Relaxed structures from a DFT study of the reaction SiHCl3(g) → SiHCl2* + Cl* (dissociative adsorption) at two top atoms that surface each other across a trough (bare Si and bare Si) on otherwise H-covered Si(110)

They can include metastable forms and reference structures, such as a clean host or a free molecule. Learned potentials proposed many of the starting structures, and made any amorphous part.

A slab (Cl3H23Si61), relaxed in r2SCAN+rVV10 with the first 24 atoms held:
87
Lattice="11.5311 0 0 0 10.8716 0 0 0 27.5" pbc="T T F"
H 0 0.499 6
H 3.844 0.499 6
H 7.687 0.499 6
H 1.922 3.578 6
H 5.766 3.578 6
H 9.609 3.578 6
H 0 5.934 6
H 3.844 5.934 6
H 7.687 5.934 6
H 1.922 9.014 6
H 5.766 9.014 6
H 9.609 9.014 6
Si 0 1.359 7.217
Si 3.844 1.359 7.217
Si 7.687 1.359 7.217
Si 1.922 2.718 7.217
Si 5.766 2.718 7.217
Si 9.609 2.718 7.217
Si 0 6.795 7.217
Si 3.844 6.795 7.217
Si 7.687 6.795 7.217
Si 1.922 8.154 7.217
Si 5.766 8.154 7.217
Si 9.609 8.154 7.217
Si 0 -0.001 9.13
Si 3.844 0 9.132
Si 7.687 0 9.132
Si 1.922 4.077 9.13
Si 5.765 4.079 9.124
Si 9.608 4.079 9.129
Si 0 5.433 9.129
Si 3.844 5.433 9.125
Si 7.686 5.436 9.13
Si 1.922 9.513 9.131
Si 5.765 9.513 9.133
Si 9.609 9.514 9.13
Si -0.001 1.361 11.047
Si 1.922 2.717 11.049
Si 5.765 2.72 11.042
Si 9.609 2.72 11.047
Si -0.001 6.792 11.047
Si 3.844 6.794 11.042
Si 7.687 6.796 11.049
Si 1.921 8.15 11.049
Si 9.61 8.152 11.047
Si 3.844 1.359 11.053
Si 7.687 1.363 11.051
Si 5.765 8.155 11.057
Si 7.693 0.004 12.971
Si 11.529 0.003 12.968
Si 1.918 4.073 12.971
Si 5.767 4.083 12.964
Si 9.609 4.078 12.968
Si 0 5.437 12.969
Si 3.841 5.428 12.964
Si 7.689 5.439 12.97
Si 1.916 9.51 12.966
Si 5.768 9.518 12.978
Si 9.611 9.511 12.967
Si 3.84 10.869 12.974
Si 5.76 2.677 14.819
Si 3.842 6.836 14.816
Si 0.001 1.367 14.881
Si 3.837 1.37 14.889
Si 7.69 1.375 14.889
Si 1.919 2.715 14.887
Si 9.615 2.714 14.88
Si 7.691 6.8 14.883
Si 11.525 6.8 14.882
Si 1.917 8.141 14.886
Si 5.768 8.14 14.894
Si 9.608 8.148 14.88
H 3.851 0.491 16.097
H 7.678 0.504 16.103
H 11.528 0.491 16.093
H 1.921 3.595 16.096
H 9.628 3.595 16.089
H 7.699 5.919 16.093
H 11.519 5.926 16.095
H 1.932 9.018 16.096
H 5.752 9.01 16.109
H 9.609 9.023 16.092
H 7.513 3.691 17.528
Cl 5.004 5.016 18.035
Si 6.435 3.655 18.52
Cl 5.608 1.799 18.567
Cl 7.19 4.101 20.352
